Relaxed surfaces of HfSc2O5 (Cmcm)

Miller indices refer to the conventional cell with roughly a = 4.0 Å, b = 10.3 Å, c = 10.6 Å. A slab's termination, or an adsorbate's site, needn't be the most stable one. Unless it was free, the lattice is the bulk crystal's, which may come from another functional.

A (110) slab (6 Hf, 30 O and 12 Sc atoms), relaxed in r2SCAN:
48
Lattice="5.5628 0 0 0 10.4785 0 0 0 24.5611" pbc="T T F"
O 1.441 6.099 7.525
O 1.441 9.619 7.525
O 2.042 2.62 7.85
Hf 2.378 7.859 8.069
Sc 2.832 0.636 8.178
Sc 2.832 4.603 8.178
O 3.831 6.471 8.426
O 3.831 9.246 8.426
O 4.741 1.211 8.657
O 4.741 4.028 8.657
Sc 0.049 5.869 9.055
Sc 0.049 9.849 9.055
Hf 0.526 2.62 9.207
O 1.127 7.859 9.596
O 1.613 0.77 9.74
O 1.613 4.469 9.74
O 5.43 6.064 11.162
O 5.43 9.653 11.162
O 0.419 2.62 11.324
Hf 0.965 7.859 11.678
Sc 1.438 0.618 11.795
Sc 1.438 4.622 11.795
O 2.321 6.46 12.176
O 2.321 9.258 12.176
O 3.261 1.22 12.385
O 3.261 4.019 12.385
Sc 4.144 5.857 12.766
Sc 4.144 9.861 12.766
Hf 4.617 2.62 12.883
O 5.163 7.859 13.237
O 0.152 0.825 13.399
O 0.152 4.414 13.399
O 3.969 6.009 14.821
O 3.969 9.708 14.821
O 4.455 2.62 14.965
Hf 5.055 7.859 15.355
Sc 5.533 0.629 15.506
Sc 5.533 4.61 15.506
O 0.84 6.45 15.904
O 0.84 9.268 15.904
O 1.751 1.232 16.135
O 1.751 4.007 16.135
Sc 2.75 5.875 16.383
Sc 2.75 9.843 16.383
Hf 3.204 2.62 16.492
O 3.539 7.859 16.712
O 4.141 0.859 17.036
O 4.141 4.38 17.036

A (100) slab (12 Hf, 60 O and 24 Sc atoms), relaxed in r2SCAN:
96
Lattice="10.4096 0 0 0 10.4785 0 0 0 24.8169" pbc="T T F"
O 0.428 1.219 7.382
O 0.428 4.02 7.382
O 9.981 6.459 7.382
O 9.981 9.259 7.382
O 3.005 0.881 7.486
O 3.005 4.359 7.486
O 7.405 6.12 7.486
O 7.405 9.598 7.486
Sc 8.923 0.637 7.565
Hf 1.903 2.62 7.641
O 8.061 2.62 7.552
Sc 8.923 4.602 7.565
Sc 1.487 5.877 7.565
O 2.348 7.859 7.552
Hf 8.506 7.859 7.641
Sc 1.487 9.841 7.565
Sc 3.768 0.635 9.396
O 5.715 1.215 9.383
Hf 7.175 2.62 9.375
O 5.715 4.024 9.383
Sc 3.768 4.604 9.396
Sc 6.642 5.874 9.396
O 4.695 6.454 9.383
Hf 3.234 7.859 9.375
O 4.695 9.263 9.383
Sc 6.642 9.844 9.396
O 8.366 0.763 9.471
O 2.542 2.62 9.515
O 8.366 4.476 9.471
O 2.044 6.002 9.471
O 7.868 7.859 9.515
O 2.044 9.715 9.471
Sc 8.97 0.617 11.448
O 3.143 0.826 11.415
O 7.86 2.62 11.378
O 3.143 4.414 11.415
Sc 8.97 4.622 11.448
Sc 1.44 5.856 11.448
O 7.266 6.065 11.415
O 2.55 7.859 11.378
O 7.266 9.653 11.415
Sc 1.44 9.861 11.448
O 0.48 1.221 11.468
Hf 1.926 2.62 11.501
O 0.48 4.018 11.468
O 9.93 6.46 11.468
Hf 8.483 7.859 11.501
O 9.93 9.258 11.468
O 5.685 1.221 13.349
Hf 7.131 2.62 13.316
O 5.685 4.018 13.349
O 4.725 6.46 13.349
Hf 3.278 7.859 13.316
O 4.725 9.258 13.349
Sc 3.765 0.617 13.369
O 8.348 0.826 13.402
O 2.655 2.62 13.439
O 8.348 4.414 13.402
Sc 3.765 4.622 13.369
Sc 6.645 5.856 13.369
O 2.062 6.065 13.402
O 7.754 7.859 13.439
O 2.062 9.653 13.402
Sc 6.645 9.861 13.369
O 3.161 0.763 15.346
O 7.746 2.62 15.302
O 3.161 4.476 15.346
O 7.249 6.002 15.346
O 2.663 7.859 15.302
O 7.249 9.715 15.346
Sc 8.972 0.635 15.421
O 0.51 1.215 15.434
Hf 1.97 2.62 15.442
O 0.51 4.024 15.434
Sc 8.972 4.604 15.421
Sc 1.437 5.874 15.421
O 9.9 6.454 15.434
Hf 8.439 7.859 15.442
O 9.9 9.263 15.434
Sc 1.437 9.844 15.421
Hf 7.108 2.62 17.175
Hf 3.302 7.859 17.175
Sc 3.718 0.637 17.252
O 8.21 0.881 17.331
O 2.856 2.62 17.265
O 8.21 4.359 17.331
Sc 3.718 4.602 17.252
Sc 6.692 5.877 17.252
O 2.2 6.12 17.331
O 7.553 7.859 17.265
O 2.2 9.598 17.331
Sc 6.692 9.841 17.252
O 5.633 1.219 17.435
O 5.633 4.02 17.435
O 4.777 6.459 17.435
O 4.777 9.259 17.435

A (011) slab (6 Hf, 30 O and 12 Sc atoms), relaxed in r2SCAN:
48
Lattice="3.9268 0 0 0 14.7702 0 0 0 26.1255" pbc="T T F"
O 0 11.151 7.606
O 1.963 13.62 7.957
Hf 1.963 11.684 8.093
Sc 0 8.924 8.29
O 1.963 9.445 8.434
O 0 7.025 8.662
Sc 1.963 0.453 9.081
O 1.963 2.553 9.115
O 0 0.74 9.598
Sc 0 2.954 9.75
O 1.963 11.579 10.039
O 0 9.058 10.354
O 0 4.785 10.645
Hf 0 6.792 10.597
Sc 1.963 9.537 10.664
O 1.963 7.331 11.162
O 1.963 14.664 11.211
Hf 0 0.398 11.705
O 0 2.403 11.722
Sc 1.963 12.475 11.82
O 0 13.038 12.119
O 1.963 10.493 12.417
Sc 0 4.218 12.689
O 0 6.394 12.841
O 1.963 4.513 13.285
Sc 1.963 6.689 13.437
O 0 0.414 13.709
O 1.963 12.639 14.007
Sc 0 13.202 14.305
O 1.963 8.504 14.403
Hf 1.963 10.509 14.42
O 0 11.013 14.914
O 0 3.576 14.963
Sc 0 1.37 15.461
Hf 1.963 4.115 15.529
O 1.963 6.122 15.481
O 1.963 1.849 15.772
O 0 14.098 16.086
Sc 1.963 7.954 16.375
O 1.963 10.167 16.527
O 0 8.355 17.01
Sc 0 10.454 17.044
O 1.963 3.883 17.463
O 0 1.462 17.692
Sc 1.963 1.984 17.835
Hf 0 13.994 18.033
O 0 12.057 18.169
O 1.963 14.526 18.52

A (023) slab (8 Hf, 40 O and 16 Sc atoms), relaxed in r2SCAN:
64
Lattice="3.9268 0 0 1.9634 18.8045 0 0 0 26.2677" pbc="T T F"
O 3.927 3.015 7.516
O 1.963 9.045 8.014
O 3.927 6.548 8.094
O 1.963 0.416 8.225
O 1.963 12.937 8.349
Sc 3.927 1.358 8.396
Hf 1.963 7.137 8.468
Sc 1.963 10.835 8.768
Sc 3.927 4.376 8.871
Sc 3.927 13.436 8.889
O 1.963 5.025 9.245
O 3.927 11.26 9.214
O 3.927 15.505 9.291
Hf 3.927 17.509 9.326
O 1.963 17.964 9.654
O 3.927 2.503 10.054
O 1.963 7.448 10.404
O 3.927 13.31 10.92
O 1.963 10.734 10.97
O 3.927 4.953 11.229
Sc 1.963 5.556 11.311
Hf 3.927 11.315 11.37
O 3.927 17.425 11.352
Sc 3.927 15.193 11.574
Sc 1.963 17.836 11.868
Hf 3.927 2.973 11.971
Sc 1.963 8.66 11.983
O 1.963 15.627 12.04
O 3.927 9.31 12.164
O 3.927 0.966 12.38
O 1.963 3.516 12.452
O 1.963 6.828 12.95
O 3.927 11.747 13.318
O 3.927 15.058 13.815
O 1.963 17.609 13.888
O 1.963 9.265 14.104
O 3.927 2.948 14.228
Sc 3.927 9.915 14.285
Hf 1.963 15.602 14.297
Sc 3.927 0.739 14.4
Sc 1.963 3.382 14.693
O 1.963 1.15 14.916
Hf 1.963 7.26 14.898
Sc 3.927 13.019 14.956
O 1.963 13.622 15.039
O 1.963 5.265 15.348
O 3.927 7.841 15.298
O 3.927 11.127 15.864
O 1.963 16.072 16.214
O 3.927 0.611 16.614
Hf 1.963 1.066 16.942
O 1.963 3.07 16.977
O 3.927 13.549 17.023
O 1.963 7.315 17.053
Sc 1.963 5.139 17.379
Sc 1.963 14.199 17.397
Sc 3.927 7.74 17.5
Hf 3.927 11.438 17.8
O 3.927 5.638 17.919
Sc 1.963 17.217 17.871
O 3.927 18.159 18.043
O 1.963 12.027 18.173
O 3.927 9.53 18.254
O 1.963 15.56 18.752

A (001) slab (2 Hf, 10 O and 4 Sc atoms), relaxed in r2SCAN:
16
Lattice="3.9268 0 0 1.9634 5.2048 0 0 0 24.228" pbc="T T F"
Sc 3.927 1.332 7.831
O 1.963 1.888 7.775
O 1.963 4.686 8.054
Hf 1.963 3.292 9.427
O 3.927 2.571 9.511
O 1.963 4.734 10.869
O 1.963 2.074 11.293
Sc 3.927 1.448 11.537
Sc 1.963 3.757 12.691
O 3.927 3.131 12.935
O 3.927 0.471 13.359
O 1.963 2.634 14.717
Hf 3.927 1.913 14.8
O 3.927 0.518 16.174
Sc 1.963 3.873 16.397
O 3.927 3.317 16.453

A (110) slab (10 Hf, 50 O and 20 Sc atoms), relaxed in r2SCAN with the first 32 atoms held:
80
Lattice="5.5628 0 0 0 10.4785 0 0 0 31.9092" pbc="T T F"
O 3.245 1.22 12.452
O 3.245 4.019 12.452
Sc 4.136 5.864 12.788
Sc 4.136 9.853 12.788
Hf 4.605 2.62 12.965
O 5.194 7.859 13.187
O 0.161 0.816 13.387
O 0.161 4.423 13.387
O 4.034 6.056 14.848
O 4.034 9.662 14.848
O 4.565 2.62 15.048
Hf 5.154 7.859 15.27
Sc 0.06 0.625 15.447
Sc 0.06 4.614 15.447
O 0.951 6.459 15.783
O 0.951 9.258 15.783
O 1.859 1.22 16.126
O 1.859 4.019 16.126
Sc 2.75 5.864 16.462
Sc 2.75 9.853 16.462
Hf 3.219 2.62 16.639
O 3.808 7.859 16.861
O 4.338 0.816 17.061
O 4.338 4.423 17.061
O 2.649 6.056 18.522
O 2.649 9.662 18.522
O 3.179 2.62 18.722
Hf 3.768 7.859 18.944
Sc 4.237 0.625 19.121
Sc 4.237 4.614 19.121
O 5.128 6.459 19.457
O 5.128 9.258 19.457
O 1.427 6.092 7.517
O 1.427 9.626 7.517
O 2.023 2.62 7.854
Hf 2.365 7.859 8.044
Sc 2.816 0.642 8.173
Sc 2.816 4.598 8.173
O 3.816 6.472 8.416
O 3.816 9.246 8.416
O 4.726 1.212 8.66
O 4.726 4.027 8.66
Sc 0.031 5.865 9.051
Sc 0.031 9.852 9.051
Hf 0.508 2.62 9.224
O 1.107 7.859 9.567
O 1.604 0.776 9.739
O 1.604 4.464 9.739
O 5.425 6.058 11.159
O 5.425 9.659 11.159
O 0.392 2.62 11.346
Hf 0.978 7.859 11.637
Sc 1.438 0.623 11.787
Sc 1.438 4.616 11.787
O 2.329 6.46 12.154
O 2.329 9.258 12.154
O 0.481 1.221 19.755
O 0.481 4.019 19.755
Sc 1.372 5.862 20.122
Sc 1.372 9.855 20.122
Hf 1.832 2.62 20.272
O 2.418 7.859 20.563
O 2.948 0.819 20.75
O 2.948 4.42 20.75
O 1.206 6.015 22.17
O 1.206 9.703 22.17
O 1.703 2.62 22.342
Hf 2.302 7.859 22.685
Sc 2.779 0.626 22.858
Sc 2.779 4.613 22.858
O 3.647 6.451 23.249
O 3.647 9.267 23.249
O 4.557 1.233 23.493
O 4.557 4.006 23.493
Sc 5.557 5.881 23.737
Sc 5.557 9.837 23.737
Hf 0.445 2.62 23.865
O 0.787 7.859 24.055
O 1.383 0.852 24.392
O 1.383 4.387 24.392
